Relaxed point defects in LaZnPO (P4/nmm)

Each is one defect in a periodic cell, named by the atoms that it adds and removes. Nearby atoms may have rearranged, and its site needn't be the most stable one. Unless it was free, the lattice is the bulk crystal's, which may come from another functional.

One P vacancy (La16O16P15Zn16, charge +3), loosely relaxed in r2SCAN:
63
Lattice="-8.0571 -8.0571 0 8.0571 -8.0571 0 0 -8.0571 8.9415" pbc="T T T"
O -1.012 -15.107 0.013
O -3.014 -13.086 0.021
O 1.008 -13.085 0.009
O -5.025 -11.073 0.022
O -1.012 -11.081 0.018
O 3.034 -11.085 0.022
O -7.049 -9.071 0.01
O -3.022 -9.072 0.019
O 5.04 -9.073 0.021
O -5.025 -7.05 0.013
O -3.022 -5.029 0.019
O -1.013 -3.02 0.019
La 1.008 -15.106 1.245
La 1.01 -11.045 1.207
La 1.007 -7.051 1.181
La 5.005 -7.051 1.214
La -2.989 -7.05 1.211
La 1.008 -3.055 1.209
La -3.021 -11.078 1.266
La 5.037 -11.081 1.267
P -5.025 -13.083 3.032
P -1.015 -9.074 3.032
P 3.031 -9.076 3.031
P -1.014 -5.03 3.031
P -0.979 -17.098 3.088
P -0.984 -13.113 3.084
P 3.006 -13.125 3.08
P -5.057 -9.028 3.084
Zn 1.015 -17.371 4.297
Zn -1.266 -15.104 4.292
Zn 3.27 -15.104 4.307
Zn 1.015 -12.834 4.282
Zn 1.011 -9.049 4.43
Zn -0.985 -7.051 4.432
Zn 3.004 -7.05 4.434
Zn 1.011 -5.052 4.433
Zn -3.055 -13.059 4.506
Zn 5.076 -13.067 4.505
Zn -5.007 -11.116 4.52
Zn 7.025 -11.123 4.525
Zn -1.035 -11.038 4.526
Zn 3.053 -11.043 4.52
Zn -2.983 -9.089 4.501
Zn 5.003 -9.098 4.501
P 1.011 -19.088 5.921
P -2.968 -15.109 5.923
P 4.985 -15.108 5.929
P -3.021 -11.075 5.946
P 1.012 -11.128 5.918
P 5.039 -11.079 5.947
P 1.01 -7.052 5.903
La -0.993 -21.162 7.715
La -1.061 -17.175 7.705
La 3.083 -17.179 7.708
La -5.04 -17.11 7.718
La -5.04 -13.104 7.717
La -1.06 -13.038 7.705
La 3.084 -13.038 7.71
La -0.994 -9.053 7.718
O 1.01 -17.106 8.851
O -0.988 -15.107 8.856
O 3.01 -15.108 8.858
O 1.01 -13.109 8.853

One P vacancy (La16O16P15Zn16, charge -1), loosely relaxed in r2SCAN:
63
Lattice="-8.0571 -8.0571 0 8.0571 -8.0571 0 0 -8.0571 8.9415" pbc="T T T"
O -0.998 -15.108 0.011
O 1.008 -13.092 0.002
O 3.032 -11.09 0.026
O -7.05 -9.065 0.002
O 5.054 -9.074 0.03
O -5.038 -7.048 0.008
O -3.031 -5.028 0.031
O -1.013 -3.017 0.022
La -3.021 -11.079 1.2
La 0.982 -11.064 1.215
La -3.022 -7.071 1.233
La 1.003 -7.051 1.181
La 5.037 -7.037 1.234
La 1.024 -3.033 1.218
La 1.008 -15.107 1.283
La 5.037 -11.08 1.266
P -1.082 -12.958 2.905
P -4.958 -9.156 2.922
P -5.066 -13.153 2.993
P 3.047 -9.096 3.026
P -0.968 -8.997 2.999
P -1.027 -5.005 3.023
P -0.877 -17.001 3.187
P 2.902 -13.23 3.188
Zn -2.993 -13.12 4.398
Zn -5.015 -11.112 4.399
Zn -1.023 -11.032 4.405
Zn 1.023 -9.058 4.447
Zn -3.035 -9.021 4.405
Zn 1.006 -5.05 4.444
Zn -0.975 -19.107 4.469
Zn -2.971 -17.069 4.461
Zn 0.814 -13.151 4.546
Zn 4.996 -13.147 4.464
Zn 2.986 -11.119 4.467
Zn 3.02 -7.067 4.492
Zn -0.994 -7.031 4.491
Zn 1.195 -17.068 4.569
Zn 2.814 -15.235 4.802
Zn -0.802 -14.981 4.778
P 1.048 -19.154 5.902
P -3.055 -15.074 5.907
P 5.092 -15.131 5.916
P -3.019 -11.074 5.863
P 0.975 -11.077 5.906
P 5.036 -11.075 5.876
P 1.016 -7.054 5.912
La -1.025 -17.124 7.639
La 3.048 -13.091 7.635
La -0.995 -21.168 7.675
La 3.072 -17.156 7.668
La -5.043 -17.108 7.679
La -5.032 -13.1 7.695
La -1.051 -13.065 7.66
La -1.004 -9.059 7.696
O -1 -19.117 8.873
O -3.011 -17.113 8.888
O 1.011 -17.103 8.851
O -0.999 -15.102 8.867
O 3.022 -15.113 8.876
O 1.004 -13.112 8.853
O 5.026 -13.103 8.888
O 3.015 -11.099 8.88

One La vacancy (La15O16P16Zn16, charge -3), loosely relaxed in r2SCAN:
63
Lattice="-8.0571 -8.0571 0 8.0571 -8.0571 0 0 -8.0571 8.9415" pbc="T T T"
O -3.037 -13.072 0.031
O -5.013 -11.097 0.035
O -1.022 -11.06 0.028
O 3.045 -11.059 0.034
O -2.999 -9.084 0.03
O 1.009 -9.067 0.018
O 5.018 -9.086 0.027
O -1.005 -7.05 0.022
O 3.029 -7.05 0.023
O -2.999 -5.013 0.03
O 1.009 -5.032 0.019
O -1.022 -3.04 0.028
La 1.008 -11.173 1.232
La 1.01 -7.05 1.24
La 5.134 -7.052 1.23
La -3.113 -7.049 1.23
La 1.007 -2.927 1.235
La -3.02 -11.078 1.265
La 5.038 -11.077 1.266
P -1.034 -17.148 3.019
P -1.038 -13.064 3.017
P 3.059 -13.057 3.02
P -5.002 -9.097 3.022
P -5.035 -13.093 3.051
P -1.004 -9.064 3.054
P 3.023 -9.065 3.05
P -1.003 -5.036 3.055
Zn 1.011 -17.1 4.384
Zn -0.981 -15.105 4.402
Zn 2.996 -15.104 4.4
Zn 1.011 -13.109 4.375
Zn -1.021 -19.117 4.49
Zn -3.003 -17.133 4.47
Zn -5.014 -15.107 4.486
Zn -7.044 -13.076 4.471
Zn -3.006 -13.078 4.473
Zn 5.028 -13.075 4.474
Zn -5.018 -11.065 4.492
Zn -1.025 -11.095 4.49
Zn 3.042 -11.092 4.494
Zn -3.032 -9.08 4.47
Zn 1.013 -9.082 4.468
Zn -1.027 -7.051 4.49
P 1.01 -19.098 5.893
P -2.974 -15.107 5.89
P 1.011 -15.104 5.872
P 4.991 -15.108 5.89
P 1.009 -11.118 5.89
P 1.012 -7.051 5.893
P -3.02 -11.083 5.961
P 5.039 -11.071 5.961
La -0.965 -21.191 7.734
La -5.068 -17.08 7.736
La -1.015 -17.13 7.737
La 3.037 -17.133 7.739
La -5.069 -13.134 7.736
La -1.015 -13.084 7.738
La 3.04 -13.082 7.742
La -0.965 -9.023 7.734
O 1.011 -20.98 8.789
O -4.86 -15.107 8.791
O 6.883 -15.108 8.787
O 1.011 -9.236 8.787

One interstitial P atom (La16O16P17Zn16, charge +1), loosely relaxed in r2SCAN:
65
Lattice="-8.0571 -8.0571 0 8.0571 -8.0571 0 0 -8.0571 8.9415" pbc="T T T"
O -0.976 -7.062 0.026
O 1.005 -9.09 0.069
O 3.037 -7.064 0.089
O -3.031 -5.048 0.085
O 1.004 -5.029 0.1
O -1.002 -3.007 0.125
O 3.035 -11.188 0.173
O 5.112 -9.096 0.181
La 0.968 -15.116 1.19
La -2.988 -11.114 1.157
La -2.973 -7.12 1.167
La 0.961 -11.12 1.279
La 1.018 -7.06 1.285
La 5.059 -7.019 1.297
La 1.056 -3.032 1.265
La 5.062 -11.128 1.399
P -4.853 -9.294 2.773
P -5.051 -13.131 3.049
P 2.931 -13.054 2.984
P -1.065 -13.039 2.982
P -0.997 -9.066 3.044
P -0.877 -17.082 3.128
P 3.057 -9.099 3.073
P -1.075 -5.059 3.098
Zn 3.179 -15.207 3.691
Zn 1.222 -17.415 4.218
Zn -0.883 -7.073 4.34
Zn -1.023 -15.047 4.436
Zn 0.96 -12.91 4.406
Zn -3.009 -9.139 4.423
Zn -2.977 -17.12 4.517
Zn -7.032 -13.101 4.513
Zn -3.01 -13.097 4.474
Zn 4.936 -13.11 4.479
Zn -4.959 -11.174 4.517
Zn -1.013 -11.063 4.512
Zn 1.041 -9.041 4.513
Zn 3.015 -7.063 4.483
Zn -0.994 -19.16 4.552
Zn 3.018 -11.051 4.573
P 2.307 -15.798 5.681
P 4.574 -15.184 5.82
P 1.059 -19.164 5.915
P -3.049 -15.096 5.923
P 5.044 -11.113 5.933
P 0.989 -10.977 5.943
P 0.922 -7.035 5.939
P -3.004 -11.08 5.956
P 0.685 -14.563 6.077
La -1.004 -21.152 7.668
La -5.029 -17.14 7.681
La -0.94 -17.102 7.673
La -5.021 -13.111 7.749
La 2.979 -13.111 7.743
La -1.048 -13.024 7.817
La -1.008 -9.107 7.763
La 3.116 -17.263 7.98
O -2.97 -17.146 8.837
O 0.982 -21.171 8.915
O -0.973 -19.145 8.873
O -5.038 -15.133 8.938
O 7.031 -15.114 8.904
O 5.044 -13.136 8.894
O 3.026 -11.096 8.899
O 1.005 -9.076 8.936

One interstitial P atom (La16O16P17Zn16, charge +3), loosely relaxed in r2SCAN:
65
Lattice="-8.0571 -8.0571 0 8.0571 -8.0571 0 0 -8.0571 8.9415" pbc="T T T"
O 3.022 -11.15 0.041
O -5.036 -11.067 0.002
O 0.951 -9.069 0.014
O 5.089 -9.065 0.032
O 3.024 -7.027 0.026
La 0.955 -15.086 1.14
La -2.971 -7.03 1.133
La -3.006 -11.117 1.182
La 0.951 -11.093 1.207
La 5.09 -11.093 1.205
La 0.995 -7.035 1.218
La 5.044 -7.027 1.229
La 0.988 -3.066 1.185
P 3.021 -12.754 2.799
P -1.076 -17.166 2.919
P -0.941 -9.107 2.918
P -5.04 -13.064 2.984
P -0.978 -13.126 2.98
P 3.02 -9.005 2.981
P -1.038 -5.075 2.984
P -5.037 -8.888 3.103
Zn 3.018 -14.598 3.919
Zn 0.767 -17.317 4.303
Zn -1.045 -15.158 4.321
Zn -2.782 -9.261 4.304
Zn -0.971 -7.104 4.323
Zn -2.99 -13.133 4.412
Zn 1.023 -12.971 4.35
Zn 5.021 -12.978 4.358
Zn 1.038 -9.073 4.426
Zn 5.007 -9.075 4.426
Zn 3.019 -7.036 4.409
Zn 0.975 -5.075 4.416
Zn -0.951 -11.145 4.456
Zn 6.989 -11.145 4.457
Zn 3.02 -10.957 4.478
Zn -5.038 -11.335 4.611
P 3.021 -16.403 5.242
P 1.189 -15.115 5.69
P 4.854 -15.125 5.694
P 0.988 -19.129 5.856
P -2.961 -15.12 5.856
P -3.001 -11.08 5.856
P 1.018 -11.092 5.891
P 5.025 -11.097 5.891
P 0.947 -7.062 5.86
La -1.01 -21.145 7.632
La -1.001 -13.087 7.636
La -5.033 -17.125 7.668
La -1.024 -17.145 7.67
La -5.033 -13.108 7.685
La 3.024 -13.082 7.696
La -0.991 -9.086 7.674
La 3.03 -17.2 7.935
O -0.986 -15.109 8.844
O 7.032 -15.106 8.848
O 0.981 -21.155 8.856
O -1.03 -19.156 8.874
O -3.03 -17.132 8.922
O -5.035 -15.111 8.92
O -2.995 -13.097 8.856
O 1.007 -13.102 8.878
O 5.039 -13.098 8.881
O -0.979 -11.098 8.877
O 1.012 -9.074 8.927

One interstitial P atom (La16O16P17Zn16, charge -1), loosely relaxed in r2SCAN:
65
Lattice="-8.0571 -8.0571 0 8.0571 -8.0571 0 0 -8.0571 8.9415" pbc="T T T"
O -0.973 -15.11 0.03
O 1.017 -13.119 0.022
O -7.016 -9.073 0.023
O 1.031 -9.086 0.045
O -5.023 -7.082 0.026
O -0.977 -7.07 0.043
O 3.044 -7.069 0.034
O 1.031 -5.057 0.048
O 3.046 -11.153 0.147
O 5.118 -9.088 0.143
O -3.06 -5.06 0.139
O -0.984 -2.986 0.141
La -3.001 -11.092 1.108
La -2.998 -7.137 1.246
La 1.093 -3.049 1.248
La 1.027 -15.126 1.273
La 0.966 -11.089 1.259
La 1.03 -7.071 1.288
La 5.047 -7.012 1.258
La 5.056 -11.098 1.408
P -1.119 -12.968 2.894
P -4.874 -9.228 2.885
P -5.037 -13.144 3.015
P -0.963 -9.056 3.021
P 3.048 -9.106 3.045
P -0.993 -5.038 3.037
P -0.969 -17.073 3.076
P 3.015 -13.179 3.086
Zn 1.092 -17.425 4.221
Zn 3.283 -15.236 4.322
Zn -1.213 -15.011 4.327
Zn 0.96 -12.848 4.261
Zn -0.976 -19.173 4.518
Zn -3.014 -17.125 4.51
Zn -3.046 -13.082 4.466
Zn 5.078 -13.127 4.505
Zn -4.982 -11.151 4.468
Zn -1.019 -11.05 4.477
Zn 3.036 -11.087 4.52
Zn -2.954 -9.117 4.469
Zn 1.031 -9.023 4.511
Zn -0.928 -7.066 4.496
Zn 2.982 -7.076 4.495
Zn 1.029 -5.128 4.507
P 1.69 -15.939 5.829
P 1.065 -19.299 5.885
P 5.198 -15.153 5.907
P -3.14 -15.099 5.904
P 0.379 -14.36 5.872
P -3.001 -11.099 5.947
P 5.062 -11.1 5.915
P 0.998 -10.966 5.897
P 1.03 -7.074 5.961
La -0.899 -17.073 7.631
La 2.967 -13.181 7.632
La -0.969 -21.186 7.659
La -5.018 -17.125 7.665
La -5.023 -13.126 7.759
La -0.964 -9.068 7.763
La 3.151 -17.237 7.867
La -1.085 -13.017 7.866
O -0.96 -19.127 8.838
O -2.969 -17.126 8.826
O 5.032 -13.134 8.839
O 3.027 -11.127 8.832

One interstitial P atom (La16O16P17Zn16, charge +2, atomic moments summing to 0.6 μB), loosely relaxed in r2SCAN:
65
Lattice="-8.0571 -8.0571 0 8.0571 -8.0571 0 0 -8.0571 8.9415" pbc="T T T"
O -5.036 -11.069 0.01
La 0.985 -15.102 1.19
La -2.997 -11.118 1.183
La 0.983 -11.083 1.2
La 5.057 -11.081 1.2
La 1.004 -7.056 1.208
La 5.032 -7.056 1.209
La -3.003 -7.04 1.175
La 0.979 -3.058 1.195
P 3.018 -12.894 2.815
P -1.057 -17.142 2.94
P -1.039 -13.104 2.934
P -0.937 -9.087 2.92
P -0.989 -5.049 2.943
P -5.041 -13.176 2.958
P -5.008 -9.179 2.997
P 3.021 -9.048 2.966
Zn 0.885 -12.955 4.339
Zn 5.124 -12.958 4.327
Zn -2.757 -9.265 4.335
Zn -0.953 -7.063 4.337
Zn 0.777 -17.258 4.386
Zn -1.072 -15.108 4.355
Zn -3.029 -13.145 4.416
Zn -5.036 -11.269 4.405
Zn -0.979 -11.133 4.448
Zn 7.028 -11.119 4.449
Zn 3.018 -11.002 4.416
Zn 1.039 -9.068 4.426
Zn 5.009 -9.071 4.426
Zn 3.013 -7.083 4.413
Zn 1.008 -5.081 4.418
Zn 2.979 -14.256 4.54
P 3.106 -16.407 4.984
P 4.998 -15.096 5.731
P 1.008 -19.163 5.843
P 1.003 -15.065 5.772
P -3.008 -11.122 5.844
P -3.005 -15.128 5.867
P 1.016 -11.078 5.868
P 5.028 -11.086 5.865
P 0.969 -7.067 5.867
La -0.984 -21.153 7.646
La -1.025 -13.097 7.65
La -5.037 -17.125 7.674
La -1.031 -17.133 7.673
La -5.032 -13.118 7.667
La 3.02 -13.067 7.722
La -0.976 -9.078 7.679
La 3.022 -17.176 7.796
O 0.999 -21.164 8.884
O -1.012 -19.152 8.875
O 3.021 -19.185 8.938
O -3.031 -17.131 8.917
O 0.97 -17.129 8.913
O 5.068 -17.127 8.919
O -5.037 -15.12 8.92
O -1.005 -15.113 8.881
O 3.021 -15.098 8.921
O 7.054 -15.111 8.881
O -3.017 -13.102 8.883
O 0.995 -13.104 8.887
O 5.046 -13.108 8.878
O -0.997 -11.091 8.884
O 1.013 -9.072 8.929

One interstitial La atom (La17O16P16Zn16, charge +3), loosely relaxed in r2SCAN:
65
Lattice="-8.0571 -8.0571 0 8.0571 -8.0571 0 0 -8.0571 8.9415" pbc="T T T"
O 3.016 -11.074 0.035
O -3.028 -5.039 0.002
O 0.977 -13.097 0.065
O -5.041 -7.074 0.056
La 3.006 -13.101 1.022
La -3.065 -11.122 1.199
La 1.049 -7.012 1.206
La 4.991 -7.015 1.201
La 1.048 -3.066 1.204
La 0.776 -15.34 1.283
La 0.781 -10.856 1.281
La 5.249 -10.87 1.268
La -2.805 -7.267 1.271
P -5.033 -13.095 2.984
P -0.969 -13.096 3.006
P 3.019 -9.094 3.014
P -5.038 -9.036 3.013
P -1.04 -5.039 3.009
P -1.011 -17.126 3.054
P -1.009 -9.067 3.054
P 3.038 -13.094 3.708
Zn -2.977 -13.095 4.339
Zn 0.972 -5.038 4.339
Zn -5.039 -11.04 4.356
Zn 3.019 -7.089 4.364
Zn 1.016 -17.121 4.467
Zn -1.007 -15.102 4.477
Zn -1.004 -11.089 4.475
Zn 7.051 -11.088 4.475
Zn -3.027 -9.062 4.462
Zn 1.017 -9.067 4.467
Zn 5.028 -9.07 4.464
Zn -1.002 -7.045 4.477
Zn 3.025 -15.253 4.686
Zn 0.869 -13.099 4.657
Zn 5.193 -13.098 4.668
Zn 3.024 -10.937 4.684
P 1.038 -19.164 5.867
P -3.046 -15.083 5.868
P -3.046 -11.104 5.864
P 1.039 -7.024 5.871
P 0.939 -15.173 5.989
P 5.112 -15.184 5.992
P 0.94 -11.02 5.988
P 5.111 -11.009 5.992
La -5 -13.086 7.006
La -1.003 -17.124 7.589
La 3.026 -13.095 7.612
La -1.005 -9.068 7.588
La -0.983 -21.154 7.698
La -5.036 -17.102 7.698
La 3.021 -17.144 7.694
La -1.018 -13.096 7.698
O -1.025 -19.112 8.916
O -2.998 -17.138 8.916
O 0.984 -17.105 8.913
O 5.056 -17.112 8.916
O -0.987 -15.131 8.918
O 3.022 -15.11 8.894
O 7.029 -15.138 8.916
O 1.011 -13.096 8.898
O 5.035 -13.096 8.891
O -0.989 -11.061 8.919
O 3.022 -11.081 8.894
O 0.98 -9.089 8.911

One interstitial Zn atom (La16O16P16Zn17, charge +2), loosely relaxed in r2SCAN:
65
Lattice="-8.0571 -8.0571 0 8.0571 -8.0571 0 0 -8.0571 8.9415" pbc="T T T"
O 1.109 -13.098 0.088
O 3.019 -11.198 0.063
O -5.039 -6.938 0.091
O -3.132 -5.039 0.052
Zn 2.993 -13.121 1.024
La -3.042 -11.099 1.213
La 1.027 -7.031 1.214
La 5.011 -7.036 1.215
La 1.023 -3.045 1.217
La 0.889 -15.225 1.285
La 0.904 -10.974 1.274
La 5.13 -10.989 1.262
La -2.912 -7.151 1.271
P -1.009 -17.126 3.039
P -5.032 -13.091 2.993
P -0.998 -13.094 3.003
P -5.033 -9.058 3.008
P -1.003 -9.066 3.039
P 3.023 -9.068 3.011
P -1.006 -5.038 3.002
P 3.034 -13.09 3.238
Zn -3.001 -13.092 4.389
Zn -5.037 -11.057 4.409
Zn 3.019 -7.067 4.414
Zn 0.996 -5.034 4.388
Zn 1.011 -17.123 4.46
Zn 3.025 -15.192 4.544
Zn -1.01 -15.106 4.475
Zn 0.933 -13.097 4.515
Zn 5.136 -13.096 4.52
Zn -1.005 -11.084 4.476
Zn 7.052 -11.083 4.474
Zn 3.024 -10.992 4.546
Zn -3.016 -9.06 4.459
Zn 1.013 -9.063 4.464
Zn 5.037 -9.067 4.463
Zn -1 -7.048 4.475
P 1.028 -19.153 5.89
P -3.036 -15.089 5.89
P 0.994 -15.12 5.925
P 5.056 -15.119 5.927
P -3.035 -11.094 5.887
P 0.996 -11.071 5.926
P 5.055 -11.07 5.927
P 1.029 -7.032 5.893
La -5.006 -13.078 7.27
La -1.005 -17.124 7.643
La -1.01 -9.071 7.642
La -0.962 -21.154 7.725
La 3.023 -17.158 7.715
La -5.032 -17.079 7.722
La -1.033 -13.096 7.711
La 3.03 -13.093 7.661
O -1.003 -19.132 8.921
O -3.017 -17.116 8.92
O 1.005 -17.123 8.917
O 5.035 -17.13 8.919
O -1.003 -15.111 8.919
O 3.024 -15.116 8.91
O 7.05 -15.119 8.922
O 1.002 -13.094 8.907
O 5.045 -13.095 8.91
O -1.008 -11.08 8.919
O 3.023 -11.07 8.911
O 1 -9.066 8.917

O in place of one La atom (La15O17P16Zn16, charge -3), loosely relaxed in r2SCAN:
64
Lattice="-8.0571 -8.0571 0 8.0571 -8.0571 0 0 -8.0571 8.9415" pbc="T T T"
O -4.954 -11.108 0.088
O -0.981 -11.047 0.069
O 3.094 -11.027 0.06
O -2.945 -9.084 0.06
O 5.083 -9.083 0.131
O 1.053 -9.042 0.054
O -0.965 -7.051 0.053
O -2.949 -5.013 0.062
O 1.044 -5.046 0.077
O -0.977 -3.033 0.058
O -2.969 -13.054 0.193
O 3.038 -7.05 0.261
La -3.069 -7.051 1.248
La -2.972 -11.06 1.336
La 1.061 -11.142 1.258
La 5.077 -11.078 1.303
La 1.023 -7.049 1.343
La 5.204 -7.048 1.322
La 1.062 -2.938 1.272
P 3.053 -13.008 2.965
P -4.988 -9.139 3
P -0.988 -17.147 3.086
P -4.988 -13.084 3.14
P -0.98 -13.047 3.091
P 3.07 -9.067 3.135
P -0.954 -9.045 3.109
P -0.921 -5.009 3.061
Zn 2.943 -15.096 4.226
Zn 1.063 -17.129 4.427
Zn 1.065 -13.086 4.43
Zn 5.057 -13.026 4.363
Zn -0.959 -19.126 4.543
Zn -2.95 -17.167 4.546
Zn -0.912 -15.107 4.47
Zn -2.948 -13.096 4.544
Zn 3.073 -11.104 4.545
Zn -3.018 -9.24 4.463
Zn -0.829 -7.018 4.519
Zn -4.943 -15.11 4.564
Zn -6.987 -13.056 4.551
Zn -4.997 -11.075 4.565
Zn -0.961 -11.096 4.567
Zn 1.069 -9.097 4.551
P 5.047 -15.165 5.535
P 1.135 -15.106 5.887
P 1.048 -19.089 5.964
P -2.899 -15.141 5.955
P 5.084 -11.171 5.994
P -2.975 -11.102 6.03
P 1.06 -11.123 5.963
P 1.092 -7.049 5.977
O 4.671 -14.979 7.106
La -0.948 -21.198 7.82
La -5.015 -17.104 7.793
La -0.96 -17.133 7.77
La 3.118 -17.044 7.826
La -5.03 -13.117 7.791
La -0.957 -13.083 7.778
La 3.111 -13.131 7.849
La -0.917 -9.009 7.811
O 1.047 -20.967 8.825
O -4.821 -15.111 8.823
O 1.055 -9.235 8.825
O 6.977 -15.104 8.883

O in place of one La atom (La15O17P16Zn16, charge -5), loosely relaxed in r2SCAN:
64
Lattice="-8.0571 -8.0571 0 8.0571 -8.0571 0 0 -8.0571 8.9415" pbc="T T T"
O 1.01 -5.026 0.039
O 1.008 -9.089 0.069
O -1.023 -7.053 0.055
O 3.044 -7.052 0.056
La 1.005 -11.188 1.205
La -3.027 -11.078 1.215
La 5.047 -11.08 1.213
La 1.008 -7.05 1.245
La 5.151 -7.05 1.211
La -3.131 -7.049 1.211
La 1.004 -2.919 1.205
P -1.128 -17.258 2.979
P -5.059 -13.117 3.032
P -1.183 -12.921 2.964
P 3.197 -12.926 2.967
P -4.918 -9.202 2.981
P -1.001 -9.035 3.035
P 3.017 -9.04 3.03
P -0.981 -5.06 3.038
O 1 -15.006 3.31
Zn 1.005 -13.151 4.115
Zn 1.006 -16.915 4.167
Zn -0.81 -15.068 4.298
Zn 2.816 -15.068 4.303
Zn 1.012 -9.098 4.443
Zn -5.01 -15.11 4.465
Zn -3.04 -13.06 4.462
Zn 5.059 -13.058 4.463
Zn -5.033 -11.08 4.471
Zn -1.059 -11.054 4.466
Zn 3.071 -11.056 4.466
Zn 7.048 -11.079 4.471
Zn -3.039 -9.074 4.459
Zn 5.055 -9.074 4.459
Zn -1.026 -7.052 4.469
Zn 1.013 -5.04 4.465
P -2.945 -15.099 5.83
P 4.972 -15.099 5.832
P 1.008 -11.161 5.809
P 1.009 -19.139 5.851
P 1.017 -7.087 5.884
P -3.03 -11.075 5.979
P 5.044 -11.068 5.979
P 1.013 -15.177 6.186
La -0.958 -21.187 7.695
La -5.065 -17.086 7.694
La -0.979 -17.107 7.699
La 3.004 -17.111 7.697
La -5.074 -13.132 7.697
La -0.985 -13.12 7.693
La 3.01 -13.117 7.688
La -0.969 -9.034 7.692
O -4.869 -15.111 8.749
O 6.889 -15.112 8.743
O 1.011 -9.236 8.74
O 1.011 -21.001 8.768
O -1.014 -19.118 8.922
O 3.035 -19.116 8.93
O -3 -17.131 8.925
O 5.017 -17.132 8.924
O -2.996 -13.086 8.918
O 5.012 -13.087 8.917
O -1.008 -11.109 8.915
O 3.029 -11.107 8.92

O in place of one Zn atom (La16O17P16Zn15, charge -2), loosely relaxed in r2SCAN:
64
Lattice="-8.0571 -8.0571 0 8.0571 -8.0571 0 0 -8.0571 8.9415" pbc="T T T"
O -0.968 -15.124 0.015
O -0.988 -11.135 0.034
O -3.028 -9.089 0.016
O 1.027 -9.115 0.045
O -0.991 -7.074 0.006
O 5.066 -5.073 0.002
La -3.034 -11.118 1.246
La 5.058 -11.121 1.195
La 1.024 -7.08 1.245
La 5.044 -7.094 1.213
La 1.033 -3.052 1.213
La 1.045 -15.124 1.267
La 1.053 -11.111 1.251
La -3.016 -7.058 1.253
P -4.965 -9.187 2.877
P -1.015 -17.206 2.95
P -5 -13.141 3.005
P 3.052 -13.01 2.967
P -1.012 -9.08 3.021
P 3.05 -9.008 2.98
P -1.005 -5.081 3.024
P -0.936 -13.205 3.151
Zn 1.222 -17.056 4.266
Zn 1.138 -12.871 4.337
Zn -7.038 -13.074 4.447
Zn -5.004 -11.096 4.396
Zn 7.045 -11.113 4.44
Zn 3.071 -11.016 4.399
Zn 5.053 -9.086 4.432
Zn 1.018 -8.955 4.42
Zn -3.159 -8.932 4.436
Zn -1.02 -15.287 4.497
Zn -5.03 -15.105 4.47
Zn 4.903 -13.232 4.467
Zn -2.996 -13.124 4.49
Zn -1.019 -11.032 4.503
Zn -1.027 -7.056 4.519
P 1.023 -19.089 5.838
P -3.069 -15.149 5.913
P 5.083 -15.13 5.944
P -3.026 -11.089 5.887
P 5.051 -11.092 5.884
P 1.042 -10.869 5.86
P 1.033 -6.981 5.902
P 0.843 -15.515 5.991
O 1.236 -13.875 6.049
La -0.927 -13.145 7.636
La 3.044 -13.118 7.629
La -0.99 -21.186 7.689
La -1.013 -17.175 7.744
La 3.022 -17.153 7.65
La -5.016 -17.135 7.687
La -5.006 -13.118 7.674
La -0.981 -9.066 7.67
O 1.029 -21.176 8.93
O 3.038 -19.163 8.895
O -7.029 -17.129 8.935
O 5.053 -17.148 8.904
O -5.016 -15.115 8.938
O 3.024 -15.132 8.894
O -2.987 -13.125 8.891
O 1.03 -13.132 8.929
O -0.97 -11.119 8.875
O 3.039 -11.12 8.889

P in place of one O atom (La16O15P17Zn16, charge -1), loosely relaxed in r2SCAN:
64
Lattice="-8.0571 -8.0571 0 8.0571 -8.0571 0 0 -8.0571 8.9415" pbc="T T T"
O 3.025 -11.028 0.015
O 3.026 -3.069 0.014
La -3.008 -11.064 1.239
La 0.998 -11.087 1.239
La 5.049 -11.089 1.238
La 1.026 -7.048 1.237
La 5.017 -7.048 1.242
La 0.998 -3.008 1.238
La -2.839 -7.049 1.329
La 0.816 -15.103 1.353
P -1.013 -17.132 3.036
P -5.03 -13.094 3.038
P -1.013 -13.079 3.036
P 3.028 -13.079 3.03
P -5.028 -9.075 3.029
P -0.989 -9.072 3.034
P 3.027 -9.06 3.039
P -0.991 -5.024 3.033
Zn -1.006 -19.136 4.474
Zn -3.022 -17.112 4.464
Zn 1.023 -17.113 4.458
Zn -5.034 -15.105 4.5
Zn -1.03 -15.106 4.49
Zn 3.031 -15.107 4.458
Zn -3.022 -13.099 4.463
Zn 1.022 -13.098 4.46
Zn 5.036 -13.1 4.461
Zn -5.027 -11.052 4.46
Zn -1.005 -11.076 4.473
Zn 3.027 -11.103 4.46
Zn -3.02 -9.055 4.459
Zn 1.021 -9.054 4.463
Zn -0.982 -7.048 4.5
Zn 1.02 -5.041 4.461
P 1.002 -19.122 5.898
P -3.005 -15.105 5.909
P 1.019 -15.106 5.896
P 5.041 -15.106 5.902
P -3.001 -11.063 5.903
P 1.001 -11.089 5.899
P 5.054 -11.09 5.903
P 0.999 -7.047 5.906
La -5.031 -17.305 7.594
La -5.028 -12.905 7.595
La -0.99 -21.138 7.697
La -1.012 -17.132 7.693
La 3.03 -17.102 7.695
La -1.01 -13.078 7.692
La 3.03 -13.108 7.694
La -0.989 -9.073 7.698
O 0.924 -21.066 8.936
O -1.002 -19.132 8.94
O -2.936 -17.201 8.935
O 1.02 -17.11 8.934
O 5.029 -17.11 8.938
P -5.043 -15.105 8.938
O -0.952 -15.105 8.917
O 3.026 -15.105 8.939
O 7.004 -15.105 8.931
O 1.021 -13.1 8.933
O 5.029 -13.1 8.939
O -2.936 -13.007 8.933
O -1.002 -11.078 8.94
O 0.927 -9.147 8.933
